Relaxed structures: Fm-3m Ca(111) on R-3 CaSnF6(01-12)

9 cells of Ca(111) on 4 of CaSnF6(01-12), with [1-10] along [01-1-1]; the film is strained by +1.4% and −0.1% in the plane and −0.1% along its normal. The learned potential PET-MAD placed the film on the substrate, for up to three pairs of terminations. DFT then relaxed up to 6 Å on each side of the interface, with the rest of the substrate held and the rest of the film rigid, and the same atoms of each slab alone.

The interface (Ca56F120Sn20), relaxed in r2SCAN+rVV10:
196
Lattice="0 11.7771 0 -10.3526 -5.8886 0 0 0 43.2" pbc="T T F"
F -6.839 -0.038 6.909
F -1.663 -0.038 6.909
F -6.839 5.85 6.909
F -1.663 5.85 6.909
F -8.59 -2.03 8.026
F -8.59 3.859 8.026
F -3.414 3.859 8.026
F -3.414 9.747 8.026
F -9.321 -5.193 8.09
F -9.321 0.696 8.09
F -4.145 0.696 8.09
F -4.145 6.584 8.09
Sn -7.704 -0.332 8.597
Sn -2.528 -0.332 8.597
Sn -7.704 5.557 8.597
Sn -2.528 5.557 8.597
Ca -10.288 -3.312 8.713
Ca -10.288 2.577 8.713
Ca -5.112 2.577 8.713
Ca -5.112 8.466 8.713
F -6.169 -1.435 9.218
F -6.169 4.454 9.218
F -0.992 4.454 9.218
F -0.992 10.342 9.218
F -6.913 1.381 9.252
F -1.737 1.381 9.252
F -6.913 7.269 9.252
F -1.737 7.269 9.252
F -8.467 -0.614 10.407
F -3.291 -0.614 10.407
F -8.467 5.275 10.407
F -3.291 5.275 10.407
F -9.539 -3.588 10.764
F -9.539 2.3 10.764
F -4.363 2.3 10.764
F -4.363 8.189 10.764
F -5.976 0.304 11.947
F -0.799 0.304 11.947
F -5.976 6.192 11.947
F -0.799 6.192 11.947
F -6.762 -2.868 11.955
F -6.762 3.021 11.955
F -1.585 3.021 11.955
F -1.585 8.909 11.955
Ca -7.764 -0.937 12.54
Ca -2.588 -0.937 12.54
Sn -5.176 2.008 12.54
Sn 0 2.008 12.54
Ca -7.764 4.952 12.54
Ca -2.588 4.952 12.54
Sn -5.176 7.896 12.54
Sn 0 7.896 12.54
F -8.758 -4.89 13.129
F -9.552 -2.174 13.135
F -4.375 -2.174 13.135
F -8.758 0.998 13.129
F -3.581 0.998 13.129
F -9.552 3.715 13.135
F -4.375 3.715 13.135
F -3.581 6.887 13.129
F -5.97 1.703 14.325
F -0.794 1.703 14.325
F -5.97 7.591 14.325
F -0.794 7.591 14.325
F -6.971 -1.301 14.617
F -6.971 4.588 14.617
F -1.794 4.588 14.617
F -1.794 10.476 14.617
F -8.566 -3.313 15.807
F -9.36 -0.597 15.812
F -4.183 -0.597 15.812
F -8.566 2.576 15.807
F -3.389 2.576 15.807
F -9.36 5.292 15.812
F -4.183 5.292 15.812
F -3.389 8.464 15.807
Sn -7.764 -1.606 16.402
Ca -5.176 1.338 16.402
Ca 0 1.338 16.402
Sn -7.764 4.283 16.402
Sn -2.588 4.283 16.402
Ca -5.176 7.227 16.402
Ca 0 7.227 16.402
Sn -2.588 10.171 16.402
F -6.169 -2.615 16.992
F -6.963 0.101 16.997
F -1.787 0.101 16.997
F -6.169 3.273 16.992
F -0.993 3.273 16.992
F -6.963 5.99 16.997
F -1.787 5.99 16.997
F -0.993 9.162 16.992
F -8.558 -1.911 18.187
F -3.382 -1.911 18.187
F -8.558 3.978 18.187
F -3.382 3.978 18.187
F -9.559 -4.915 18.479
F -9.559 0.974 18.479
F -4.382 0.974 18.479
F -4.382 6.863 18.479
F -5.978 -1.038 19.669
F -6.771 1.678 19.675
F -1.595 1.678 19.675
F -5.978 4.851 19.669
F -0.801 4.851 19.669
F -6.771 7.567 19.675
F -1.595 7.567 19.675
F -0.801 10.739 19.669
Ca -7.764 -2.275 20.265
Sn -5.176 0.669 20.265
Sn 0 0.669 20.265
Ca -7.764 3.614 20.265
Ca -2.588 3.614 20.265
Sn -5.176 6.558 20.265
Sn 0 6.558 20.265
Ca -2.588 9.502 20.265
F -8.61 -0.134 20.712
F -9.616 2.426 20.897
F -9.691 -2.527 21.531
F -4.335 2.876 21.494
F -2.024 -0.617 21.834
F -8.553 4.854 22.047
F -4.076 9.014 21.968
F -0.477 6.125 22.125
F -6.864 -2.845 22.165
F -2.548 4.623 22.24
F -1.665 1.99 22.343
F -7.071 2.656 22.253
F -5.889 5.269 22.33
F -1.565 8.671 22.363
F -6.544 -0.049 22.482
Sn -3.159 0.773 23.09
Ca -0.686 3.901 23.133
Ca -0.217 10.367 23.08
Sn -8.078 1.16 23.302
Sn -7.48 6.368 23.312
Ca -5.567 -1.752 23.439
Ca -5.138 3.555 23.483
Sn -3.139 7.785 23.488
F -9.606 2.946 24.317
F -9.406 5.937 24.282
F -3.365 9.775 24.314
F -1.621 0.017 24.404
F -3.151 2.653 24.354
F -6.407 1.711 24.515
F -6.875 4.702 24.601
F -5.334 8.061 24.563
F -10.048 -2.788 25.107
F -6.524 -1.319 25.452
F -0.773 6.254 25.512
F -4.223 4.74 25.58
F -4.173 0.485 26.046
Ca -9.947 -4.971 26.227
F -8.585 0.7 26.222
F -2.148 8.41 26.174
Ca -2.54 -1.037 26.326
F -7.625 6.783 26.267
Ca -10.205 2.371 26.352
F -0.303 10.497 26.491
Ca -6.28 -3.248 26.602
Ca -6.352 0.694 26.572
Ca -3.325 2.611 26.584
Ca -2.79 6.226 26.606
Ca -9.919 -1.143 26.651
Ca -6.203 4.986 26.723
F -5.597 2.812 26.79
F -1.755 4.187 26.789
F -1.687 1.106 26.934
F -4.908 6.862 27.121
Ca -0.758 2.598 30.046
Ca -4.162 8.44 30.039
Ca -7.644 -1.376 30.082
Ca -7.628 2.619 30.109
Ca -0.686 10.399 30.091
Ca -4.215 0.515 30.2
Ca -7.713 6.545 30.187
Ca -0.705 6.521 30.24
Ca -4.203 4.521 30.336
Ca -8.838 -3.322 33.354
Ca -5.387 -1.359 33.354
Ca -8.838 0.603 33.354
Ca -1.936 0.603 33.354
Ca -5.387 2.566 33.354
Ca -8.838 4.529 33.354
Ca -1.936 4.529 33.354
Ca -5.387 6.492 33.354
Ca -1.936 8.455 33.354
Ca -10.026 -5.284 36.466
Ca -6.575 -3.321 36.466
Ca -10.026 -1.358 36.466
Ca -3.124 -1.358 36.466
Ca -6.575 0.605 36.466
Ca -10.026 2.568 36.466
Ca -3.124 2.568 36.466
Ca -6.575 4.531 36.466
Ca -3.124 6.493 36.466

The strained slab of Fm-3m Ca(111) alone (Ca36), relaxed in r2SCAN+rVV10:
36
Lattice="0 11.7771 0 -10.3526 -5.8886 0 0 0 23.04" pbc="T T F"
Ca -9.903 -5.191 6.821
Ca -6.452 -3.226 6.815
Ca -9.906 -1.266 6.817
Ca -3.002 -1.264 6.814
Ca -6.455 0.698 6.814
Ca -9.904 2.658 6.816
Ca -3.005 2.66 6.819
Ca -6.455 4.623 6.814
Ca -3.005 6.586 6.819
Ca -7.644 -1.263 9.928
Ca -4.19 0.696 9.929
Ca -7.64 2.663 9.93
Ca -0.741 2.662 9.929
Ca -4.191 4.624 9.931
Ca -7.641 6.589 9.929
Ca -0.74 6.587 9.929
Ca -4.19 8.552 9.928
Ca -0.737 10.514 9.928
Ca -8.823 -3.232 13.114
Ca -5.373 -1.269 13.114
Ca -8.823 0.694 13.114
Ca -1.922 0.694 13.114
Ca -5.373 2.657 13.114
Ca -8.823 4.62 13.114
Ca -1.922 4.62 13.114
Ca -5.373 6.582 13.114
Ca -1.922 8.545 13.114
Ca -10.012 -5.193 16.226
Ca -6.561 -3.23 16.226
Ca -10.012 -1.268 16.226
Ca -3.11 -1.268 16.226
Ca -6.561 0.695 16.226
Ca -10.012 2.658 16.226
Ca -3.11 2.658 16.226
Ca -6.561 4.621 16.226
Ca -3.11 6.584 16.226
